Relaxed structures from a DFT study of gaseous WCl; name: tungsten monochloride

They can include metastable forms and fragments. An ion may have rearranged or come apart. Learned potentials proposed many of the starting structures.

The neutral form of WCl (1 Cl and 1 W atoms, sextet), relaxed in ωB97X-D3(BJ):
2
pbc="F F F"
W 0.721 0.861 0.198
Cl -0.721 -0.861 -0.198

The cation of WCl (1 Cl and 1 W atoms, charge +1, quintet), relaxed in ωB97X-D3(BJ):
2
pbc="F F F"
W 0.673 0.822 0.189
Cl -0.673 -0.822 -0.189

The anion of WCl (1 Cl and 1 W atoms, charge -1, quintet), relaxed in ωB97X-D3(BJ):
2
pbc="F F F"
W 0.739 0.905 0.194
Cl -0.739 -0.905 -0.194
